Relaxed surfaces of ZrIrNi (Imma)

Miller indices refer to the conventional cell with roughly a = 4.9 Å, b = 5.2 Å, c = 7.1 Å. A slab's termination, or an adsorbate's site, needn't be the most stable one. Unless it was free, the lattice is the bulk crystal's, which may come from another functional.

A (011) slab (4 Ir, 4 Ni and 4 Zr atoms), relaxed in RPBE with the first 6 atoms held:
12
Lattice="4.9362 0 0 2.4681 4.4817 0 0 0 21.9828" pbc="T T F"
Zr 2.468 1.494 9.09
Ir 0 0 9.643
Zr 4.936 2.988 10.196
Ni 1.234 0.654 11.786
Ni 3.702 0.654 11.786
Ir 2.468 2.895 11.786
Ni 3.721 3.932 7.615
Ni 6.151 3.932 7.615
Ir 4.936 1.745 7.75
Zr 4.936 2.883 13.244
Ir 2.468 1.25 13.971
Zr 2.468 4.43 14.321

A (011) slab (4 Ir, 4 Ni and 4 Zr atoms), relaxed in RPBE with the first 6 atoms held:
12
Lattice="4.9362 0 0 2.4681 4.4817 0 0 0 21.9828" pbc="T T F"
Ni 3.721 3.932 6.365
Ni 6.151 3.932 6.365
Ir 4.936 1.745 6.5
Zr 2.468 1.494 7.84
Ir 0 0 8.393
Zr 4.936 2.988 8.946
Ni 1.236 0.745 10.494
Ni 3.701 0.745 10.494
Ir 2.468 2.98 10.63
Zr 4.936 2.934 12.012
Ir 2.468 1.233 12.72
Zr 2.468 4.473 13.087

A (011) slab (4 Ir, 4 Ni and 4 Zr atoms), relaxed in RPBE with the first 6 atoms held:
12
Lattice="4.9362 0 0 2.4681 4.4817 0 0 0 21.9828" pbc="T T F"
Zr 2.468 4.43 6.411
Ir 2.468 1.25 6.761
Zr 4.936 2.883 7.489
Ni 1.234 0.654 8.946
Ni 3.702 0.654 8.946
Ir 2.468 2.895 8.946
Zr 4.936 3.029 10.562
Ir 2.468 4.455 11.081
Zr 2.468 1.557 11.864
Ir 4.936 1.708 13.032
Ni 3.717 3.903 13.143
Ni 6.156 3.903 13.143

A (011) slab with H added as an adsorbate (1 H, 12 Ir, 12 Ni and 12 Zr atoms), relaxed in RPBE with the first 18 atoms held:
37
Lattice="7.4042 4.4817 0 -7.4042 4.4817 0 0 0 21.9828" pbc="T T F"
Ni -6.151 3.932 6.365
Ni -3.721 3.932 6.365
Ni -1.215 3.932 6.365
Ni 1.215 3.932 6.365
Ni 3.721 3.932 6.365
Ni 6.151 3.932 6.365
Ir 0 1.745 6.5
Ir -2.468 6.226 6.5
Ir 2.468 6.226 6.5
Zr -2.468 1.494 7.84
Zr 2.468 1.494 7.84
Zr 0 5.976 7.84
Ir 0 0 8.393
Ir -2.468 4.482 8.393
Ir 2.468 4.482 8.393
Zr -4.936 2.988 8.946
Zr 0 2.988 8.946
Zr 4.936 2.988 8.946
Ni 1.229 0.751 10.516
Ni -3.696 5.225 10.517
Ni -1.226 5.223 10.491
Ni 1.239 5.23 10.499
Ni 3.703 5.23 10.498
Ni 6.165 5.223 10.493
Ir -2.461 2.986 10.639
Ir 2.474 2.981 10.647
Ir 0.003 7.465 10.636
Zr 0.011 2.94 12.008
Zr -2.445 7.415 12.012
Zr 2.473 7.386 12.005
Ir -0.009 5.702 12.721
Ir 4.943 5.713 12.72
Ir -4.919 5.736 12.783
Zr 0.01 0.009 13.062
Zr -2.469 4.461 13.083
Zr 2.474 4.455 13.071
H -4.451 5.466 14.348

A (011) slab (12 Ir, 12 Ni and 12 Zr atoms), relaxed in RPBE with the first 18 atoms held:
36
Lattice="7.4042 4.4817 0 -7.4042 4.4817 0 0 0 21.9828" pbc="T T F"
Ni -6.151 3.932 6.365
Ni -3.721 3.932 6.365
Ni -1.215 3.932 6.365
Ni 1.215 3.932 6.365
Ni 3.721 3.932 6.365
Ni 6.151 3.932 6.365
Ir 0 1.745 6.5
Ir -2.468 6.226 6.5
Ir 2.468 6.226 6.5
Zr -2.468 1.494 7.84
Zr 2.468 1.494 7.84
Zr 0 5.976 7.84
Ir 0 0 8.393
Ir -2.468 4.482 8.393
Ir 2.468 4.482 8.393
Zr -4.936 2.988 8.946
Zr 0 2.988 8.946
Zr 4.936 2.988 8.946
Ni -6.169 5.222 10.5
Ni -3.703 5.223 10.498
Ni -1.232 5.221 10.495
Ni 1.233 5.222 10.498
Ni 3.703 5.222 10.499
Ni 6.168 5.222 10.495
Ir -2.469 2.975 10.628
Ir 2.468 2.973 10.623
Ir 0 7.457 10.629
Zr -0.001 2.936 12.014
Zr -2.463 7.411 12.017
Zr 2.467 7.405 12.014
Ir -4.931 5.723 12.722
Ir -0.004 5.71 12.723
Ir 4.941 5.711 12.722
Zr -7.398 4.478 13.088
Zr -2.474 4.47 13.091
Zr 2.471 4.463 13.089

A (211) slab (16 Ir, 16 Ni and 16 Zr atoms), relaxed in RPBE:
48
Lattice="5.1164 0 0 0.5319 17.3308 0 0 0 23.5555" pbc="T T F"
Ir 4.363 15.314 7.815
Zr 1.784 11.392 8.337
Ni 4.117 12.932 8.436
Zr 4.172 2.757 8.464
Ni 1.401 4.65 8.583
Ni 2.553 0.03 8.676
Zr 1.781 14.668 8.681
Ir 5.041 0.168 8.765
Ir 2.794 8.345 8.794
Ni 0.371 8.583 8.774
Zr 4.225 6.01 8.941
Ir 1.522 2.145 9.625
Ir 4.063 10.543 9.572
Ir 0.598 12.52 10.407
Zr 4.329 15.375 10.372
Ir 2.97 4.178 10.552
Zr 1.687 6.783 10.577
Ni 3.139 12.694 10.655
Ni 0.379 4.162 10.753
Ni 1.945 17.198 10.804
Ni 4.296 8.325 10.863
Zr 3.991 1.146 11.044
Zr 1.726 9.9 11.005
Ir 1.756 14.695 11.509
Ir 4.291 6.023 12.047
Zr 1.524 2.242 12.511
Zr 4.321 10.818 12.55
Ni 1.751 12.394 12.693
Ni 4.102 3.52 12.752
Ni 0.551 16.556 12.803
Ni 2.908 8.025 12.901
Zr 4.36 13.936 12.979
Ir 3.077 16.541 13.004
Ir 0.332 8.199 13.149
Zr 1.718 5.344 13.184
Ir 3.993 1.243 13.931
Ir 1.984 10.175 13.983
Zr 1.822 14.709 14.614
Ir 0.474 3.22 14.79
Ni 0.56 12.136 14.782
Ir 3.253 12.373 14.761
Ni 2.962 3.358 14.879
Zr 4.265 6.051 14.875
Ni 4.646 16.069 14.972
Zr 1.343 0.631 15.091
Ni 1.93 7.787 15.119
Zr 4.263 9.327 15.218
Ir 1.684 5.405 15.74

A (211) slab with H added as an adsorbate (1 H, 32 Ir, 32 Ni and 32 Zr atoms), relaxed in RPBE with the first 50 atoms held:
97
Lattice="10.2328 0 0 0.5319 17.3308 0 0 0 23.5555" pbc="T T F"
Ir 4.363 15.314 6.565
Ir 9.48 15.314 6.565
Zr 1.784 11.392 7.087
Zr 6.9 11.392 7.087
Zr 4.172 2.757 7.214
Zr 9.288 2.757 7.214
Ni 4.117 12.932 7.186
Ni 9.233 12.932 7.186
Ni 1.401 4.65 7.333
Ni 6.517 4.65 7.333
Ni 2.553 0.03 7.426
Ni 7.669 0.03 7.426
Zr 1.781 14.668 7.431
Zr 6.898 14.668 7.431
Ir 5.041 0.168 7.515
Ir 10.157 0.168 7.515
Ir 2.794 8.345 7.544
Ir 7.91 8.345 7.544
Ni 0.371 8.583 7.524
Ni 5.487 8.583 7.524
Zr 4.225 6.01 7.691
Zr 9.341 6.01 7.691
Ir 4.063 10.543 8.322
Ir 9.179 10.543 8.322
Ir 1.522 2.145 8.375
Ir 6.638 2.145 8.375
Zr 4.329 15.375 9.122
Zr 9.445 15.375 9.122
Ir 0.598 12.52 9.157
Ir 5.715 12.52 9.157
Ir 2.97 4.178 9.302
Ir 8.086 4.178 9.302
Zr 1.687 6.783 9.327
Zr 6.803 6.783 9.327
Ni 3.139 12.694 9.405
Ni 8.255 12.694 9.405
Ni 0.379 4.162 9.503
Ni 5.496 4.162 9.503
Ni 4.296 8.325 9.613
Ni 9.413 8.325 9.613
Ni 1.945 17.198 9.554
Ni 7.061 17.198 9.554
Zr 3.991 1.146 9.794
Zr 9.107 1.146 9.794
Zr 1.726 9.9 9.755
Zr 6.842 9.9 9.755
Ir 1.756 14.695 10.259
Ir 6.872 14.695 10.259
Ir 4.291 6.023 10.797
Ir 9.408 6.023 10.797
Zr 1.525 2.235 11.261
Zr 6.636 2.249 11.256
Zr 4.32 10.82 11.305
Zr 9.437 10.816 11.3
Ni 1.753 12.39 11.441
Ni 6.865 12.391 11.44
Ni 4.099 3.52 11.502
Ni 9.218 3.535 11.505
Ni 0.54 16.565 11.526
Ni 5.668 16.565 11.558
Ni 2.906 8.021 11.651
Ni 8.024 8.025 11.651
Zr 4.356 13.941 11.733
Zr 9.467 13.929 11.722
Ir 3.064 16.533 11.768
Ir 8.198 16.515 11.781
Zr 1.716 5.339 11.933
Zr 6.835 5.348 11.937
Ir 0.33 8.206 11.9
Ir 5.448 8.196 11.897
Ir 3.976 1.244 12.68
Ir 9.085 1.257 12.651
Ir 1.996 10.173 12.742
Ir 7.092 10.171 12.735
Zr 1.799 14.701 13.373
Zr 6.933 14.698 13.383
Ir 0.473 3.204 13.536
Ir 5.584 3.215 13.54
Ni 0.551 12.126 13.527
Ni 5.664 12.131 13.527
Ir 3.242 12.385 13.513
Ir 8.365 12.37 13.505
Ni 2.957 3.356 13.629
Ni 8.073 3.364 13.623
Zr 4.263 6.049 13.624
Zr 9.383 6.064 13.623
Ni 4.647 16.062 13.721
Ni 9.774 16.127 13.743
Zr 6.433 0.619 13.835
Zr 1.291 0.612 13.857
Ni 1.928 7.776 13.866
Ni 7.044 7.78 13.868
Zr 4.275 9.32 13.972
Zr 9.376 9.335 13.97
Ir 1.673 5.394 14.489
Ir 6.792 5.402 14.493
H 0.876 16.161 14.77

A (211) slab with H added as an adsorbate (1 H, 32 Ir, 32 Ni and 32 Zr atoms), relaxed in RPBE with the first 50 atoms held:
97
Lattice="10.2328 0 0 0.5319 17.3308 0 0 0 23.5555" pbc="T T F"
Ir 4.363 15.314 6.565
Ir 9.48 15.314 6.565
Zr 1.784 11.392 7.087
Zr 6.9 11.392 7.087
Zr 4.172 2.757 7.214
Zr 9.288 2.757 7.214
Ni 4.117 12.932 7.186
Ni 9.233 12.932 7.186
Ni 1.401 4.65 7.333
Ni 6.517 4.65 7.333
Ni 2.553 0.03 7.426
Ni 7.669 0.03 7.426
Zr 1.781 14.668 7.431
Zr 6.898 14.668 7.431
Ir 5.041 0.168 7.515
Ir 10.157 0.168 7.515
Ir 2.794 8.345 7.544
Ir 7.91 8.345 7.544
Ni 0.371 8.583 7.524
Ni 5.487 8.583 7.524
Zr 4.225 6.01 7.691
Zr 9.341 6.01 7.691
Ir 4.063 10.543 8.322
Ir 9.179 10.543 8.322
Ir 1.522 2.145 8.375
Ir 6.638 2.145 8.375
Zr 4.329 15.375 9.122
Zr 9.445 15.375 9.122
Ir 0.598 12.52 9.157
Ir 5.715 12.52 9.157
Ir 2.97 4.178 9.302
Ir 8.086 4.178 9.302
Zr 1.687 6.783 9.327
Zr 6.803 6.783 9.327
Ni 3.139 12.694 9.405
Ni 8.255 12.694 9.405
Ni 0.379 4.162 9.503
Ni 5.496 4.162 9.503
Ni 4.296 8.325 9.613
Ni 9.413 8.325 9.613
Ni 1.945 17.198 9.554
Ni 7.061 17.198 9.554
Zr 3.991 1.146 9.794
Zr 9.107 1.146 9.794
Zr 1.726 9.9 9.755
Zr 6.842 9.9 9.755
Ir 1.756 14.695 10.259
Ir 6.872 14.695 10.259
Ir 4.291 6.023 10.797
Ir 9.408 6.023 10.797
Zr 1.521 2.238 11.268
Zr 6.657 2.25 11.254
Zr 4.32 10.816 11.301
Zr 9.438 10.826 11.303
Ni 1.757 12.394 11.442
Ni 6.875 12.395 11.442
Ni 4.106 3.522 11.501
Ni 9.225 3.511 11.507
Ni 0.625 16.57 11.606
Ni 2.908 8.034 11.657
Ni 8.025 8.026 11.654
Zr 4.385 13.93 11.712
Zr 9.539 13.947 11.744
Ir 3.154 16.531 11.652
Ni 5.728 16.536 11.671
Ir 8.258 16.517 11.714
Zr 1.722 5.338 11.934
Zr 6.84 5.346 11.935
Ir 0.331 8.204 11.899
Ir 5.448 8.205 11.899
Ir 4.002 1.249 12.666
Ir 9.123 1.23 12.696
Ir 1.972 10.186 12.745
Ir 7.1 10.179 12.738
Zr 6.959 14.706 13.363
Zr 1.917 14.752 13.443
Ir 0.485 3.204 13.537
Ir 5.603 3.215 13.532
Ni 5.696 12.154 13.535
Ir 3.278 12.38 13.503
Ir 8.397 12.376 13.503
Ni 2.972 3.353 13.633
Ni 8.094 3.35 13.637
Zr 4.271 6.06 13.622
Zr 9.39 6.054 13.621
Ni 0.595 12.196 13.552
Ni 9.729 16.021 13.71
Zr 1.503 0.584 13.836
Zr 6.503 0.639 13.825
Ni 4.477 16.085 13.783
Ni 1.923 7.782 13.869
Ni 7.04 7.783 13.869
Zr 4.253 9.329 13.968
Zr 9.371 9.326 13.968
Ir 1.696 5.395 14.488
Ir 6.809 5.399 14.488
H 2.989 16.14 14.758

A (211) slab (32 Ir, 32 Ni and 32 Zr atoms), relaxed in RPBE with the first 50 atoms held:
96
Lattice="10.2328 0 0 0.5319 17.3308 0 0 0 23.5555" pbc="T T F"
Ir 4.363 15.314 6.565
Ir 9.48 15.314 6.565
Zr 1.784 11.392 7.087
Zr 6.9 11.392 7.087
Zr 4.172 2.757 7.214
Zr 9.288 2.757 7.214
Ni 4.117 12.932 7.186
Ni 9.233 12.932 7.186
Ni 1.401 4.65 7.333
Ni 6.517 4.65 7.333
Ni 2.553 0.03 7.426
Ni 7.669 0.03 7.426
Zr 1.781 14.668 7.431
Zr 6.898 14.668 7.431
Ir 5.041 0.168 7.515
Ir 10.157 0.168 7.515
Ir 2.794 8.345 7.544
Ir 7.91 8.345 7.544
Ni 0.371 8.583 7.524
Ni 5.487 8.583 7.524
Zr 4.225 6.01 7.691
Zr 9.341 6.01 7.691
Ir 4.063 10.543 8.322
Ir 9.179 10.543 8.322
Ir 1.522 2.145 8.375
Ir 6.638 2.145 8.375
Zr 4.329 15.375 9.122
Zr 9.445 15.375 9.122
Ir 0.598 12.52 9.157
Ir 5.715 12.52 9.157
Ir 2.97 4.178 9.302
Ir 8.086 4.178 9.302
Zr 1.687 6.783 9.327
Zr 6.803 6.783 9.327
Ni 3.139 12.694 9.405
Ni 8.255 12.694 9.405
Ni 0.379 4.162 9.503
Ni 5.496 4.162 9.503
Ni 4.296 8.325 9.613
Ni 9.413 8.325 9.613
Ni 1.945 17.198 9.554
Ni 7.061 17.198 9.554
Zr 3.991 1.146 9.794
Zr 9.107 1.146 9.794
Zr 1.726 9.9 9.755
Zr 6.842 9.9 9.755
Ir 1.756 14.695 10.259
Ir 6.872 14.695 10.259
Ir 4.291 6.023 10.797
Ir 9.408 6.023 10.797
Zr 1.525 2.242 11.26
Zr 6.641 2.242 11.26
Zr 4.321 10.82 11.302
Zr 9.437 10.82 11.302
Ni 1.753 12.394 11.443
Ni 6.869 12.394 11.443
Ni 4.103 3.52 11.501
Ni 9.22 3.519 11.501
Ni 0.553 16.558 11.553
Ni 5.669 16.556 11.554
Ni 2.908 8.024 11.654
Ni 8.025 8.024 11.654
Zr 4.364 13.935 11.73
Zr 9.479 13.936 11.731
Ir 3.078 16.539 11.754
Ir 8.194 16.54 11.754
Zr 1.719 5.344 11.934
Zr 6.835 5.343 11.934
Ir 0.332 8.2 11.898
Ir 5.448 8.199 11.898
Ir 3.994 1.242 12.679
Ir 9.109 1.243 12.68
Ir 1.983 10.176 12.735
Ir 7.098 10.175 12.735
Zr 1.825 14.707 13.365
Zr 6.941 14.708 13.365
Ir 0.48 3.216 13.539
Ir 5.596 3.218 13.539
Ni 0.562 12.141 13.534
Ni 5.678 12.14 13.535
Ir 3.256 12.372 13.51
Ir 8.372 12.371 13.51
Ni 2.969 3.363 13.631
Ni 8.085 3.364 13.631
Zr 4.266 6.053 13.624
Zr 9.383 6.052 13.624
Ni 4.649 16.069 13.724
Ni 9.765 16.068 13.723
Zr 1.345 0.626 13.84
Zr 6.463 0.628 13.841
Ni 1.927 7.786 13.87
Ni 7.043 7.786 13.87
Zr 4.264 9.328 13.969
Zr 9.378 9.326 13.969
Ir 1.683 5.404 14.49
Ir 6.799 5.405 14.491

A (013) slab with H added as an adsorbate (1 H, 16 Ir, 16 Ni and 16 Zr atoms), relaxed in RPBE with the first 25 atoms held:
49
Lattice="9.114 0 0 -2.6734 9.5034 0 0 0 23.7586" pbc="T T F"
Ir 2.298 0.753 6.654
Zr 5.578 6.804 7.122
Zr 6.901 1.681 7.168
Ir 6.413 9.49 7.32
Ir -1.07 4.988 7.401
Ni 4.524 0.059 7.509
Ni 4.004 2.382 7.471
Ni 3.083 4.79 7.478
Ni 2.386 7.004 7.481
Zr 0.793 2.842 7.616
Zr -0.466 7.613 7.572
Ir 5.501 4.274 8.273
Ir 4.035 8.722 8.433
Zr 2.261 0.653 9.312
Zr 0.871 5.427 9.317
Ni 7.619 3.344 9.353
Ni 8.255 0.999 9.497
Ni 6.345 8.106 9.468
Ir 3.248 3.469 9.574
Ni 7.078 5.772 9.597
Ir 1.707 8.151 9.591
Zr 3.986 6.214 9.743
Zr 5.314 1.528 9.804
Ir 0.796 2.756 10.457
Ir -0.622 7.548 10.801
Zr 3.999 8.791 11.447
Zr 5.313 4.09 11.522
Ir 7.584 2.15 11.676
Ni 2.217 4.529 11.666
Ir 6.062 6.84 11.683
Ni 1.027 9.312 11.743
Ni 2.927 2.197 11.784
Zr -0.676 4.865 11.944
Ni 1.629 6.953 11.904
Zr 0.629 0.169 11.969
Ir 5.238 1.564 12.816
Ir 3.804 6.082 12.944
Zr -0.593 7.45 13.664
Ni 7.415 0.766 13.766
Zr 0.524 2.691 13.845
Ni 6.863 3.298 13.776
Ni 6.179 5.511 13.776
Ni 5.308 7.953 13.776
Ir 2.861 0.791 13.915
Ir 1.288 5.39 13.896
Zr 3.626 3.527 14.092
Zr 2.378 8.541 14.069
Ir 0.524 0.107 14.633
H 1.499 4.224 15.169

A (013) slab with H added as an adsorbate (1 H, 16 Ir, 16 Ni and 16 Zr atoms), relaxed in RPBE with the first 25 atoms held:
49
Lattice="9.114 0 0 -2.6734 9.5034 0 0 0 23.7586" pbc="T T F"
Ir 2.298 0.753 6.654
Zr 5.578 6.804 7.122
Zr 6.901 1.681 7.168
Ir 6.413 9.49 7.32
Ir -1.07 4.988 7.401
Ni 4.524 0.059 7.509
Ni 4.004 2.382 7.471
Ni 3.083 4.79 7.478
Ni 2.386 7.004 7.481
Zr 0.793 2.842 7.616
Zr -0.466 7.613 7.572
Ir 5.501 4.274 8.273
Ir 4.035 8.722 8.433
Zr 2.261 0.653 9.312
Zr 0.871 5.427 9.317
Ni 7.619 3.344 9.353
Ni 8.255 0.999 9.497
Ni 6.345 8.106 9.468
Ir 3.248 3.469 9.574
Ni 7.078 5.772 9.597
Ir 1.707 8.151 9.591
Zr 3.986 6.214 9.743
Zr 5.314 1.528 9.804
Ir 0.796 2.756 10.457
Ir -0.622 7.548 10.801
Zr 5.337 4.094 11.474
Zr 3.973 8.768 11.451
Ir 7.6 2.197 11.695
Ni 2.216 4.529 11.665
Ir 6.074 6.801 11.711
Ni 2.969 2.198 11.773
Ni 1 9.291 11.777
Zr 0.58 0.151 11.937
Ni 1.648 6.95 11.89
Zr -0.69 4.887 11.952
Ir 5.273 1.52 12.779
Ir 3.77 6.082 12.943
Zr 0.734 2.718 13.639
Zr -0.63 7.472 13.64
Ni 7.458 0.734 13.737
Ni 6.811 3.266 13.818
Ni 6.111 5.491 13.834
Ni 5.3 7.932 13.781
Ir 2.895 0.876 13.945
Ir 1.274 5.333 13.856
Zr 2.405 8.592 14.082
Zr 3.857 3.516 14.16
Ir 0.58 0.055 14.586
H 5.921 4.195 14.927

A (013) slab (16 Ir, 16 Ni and 16 Zr atoms), relaxed in RPBE with the first 25 atoms held:
48
Lattice="9.114 0 0 -2.6734 9.5034 0 0 0 23.7586" pbc="T T F"
Ir 2.298 0.753 6.654
Zr 5.578 6.804 7.122
Zr 6.901 1.681 7.168
Ir 6.413 9.49 7.32
Ir -1.07 4.988 7.401
Ni 4.524 0.059 7.509
Ni 4.004 2.382 7.471
Ni 3.083 4.79 7.478
Ni 2.386 7.004 7.481
Zr 0.793 2.842 7.616
Zr -0.466 7.613 7.572
Ir 5.501 4.274 8.273
Ir 4.035 8.722 8.433
Zr 2.261 0.653 9.312
Zr 0.871 5.427 9.317
Ni 7.619 3.344 9.353
Ni 8.255 0.999 9.497
Ni 6.345 8.106 9.468
Ir 3.248 3.469 9.574
Ni 7.078 5.772 9.597
Ir 1.707 8.151 9.591
Zr 3.986 6.214 9.743
Zr 5.314 1.528 9.804
Ir 0.796 2.756 10.457
Ir -0.622 7.548 10.801
Zr 5.3 4.091 11.519
Zr 3.974 8.777 11.453
Ir 7.583 2.155 11.669
Ni 2.212 4.533 11.658
Ir 6.04 6.836 11.686
Ni 2.938 2.199 11.794
Ni 1.032 9.306 11.759
Zr 0.585 0.148 11.945
Zr -0.7 4.878 11.942
Ni 1.672 6.96 11.903
Ir 5.252 1.58 12.82
Ir 3.787 6.026 12.99
Zr -0.616 7.464 13.641
Zr 0.635 2.69 13.69
Ni 7.432 0.743 13.751
Ni 6.896 3.301 13.777
Ni 6.206 5.517 13.782
Ni 5.278 7.925 13.787
Ir 2.877 0.805 13.938
Ir 1.243 5.313 13.854
Zr 3.707 3.498 14.14
Zr 2.392 8.618 14.093
Ir 0.546 0.051 14.603
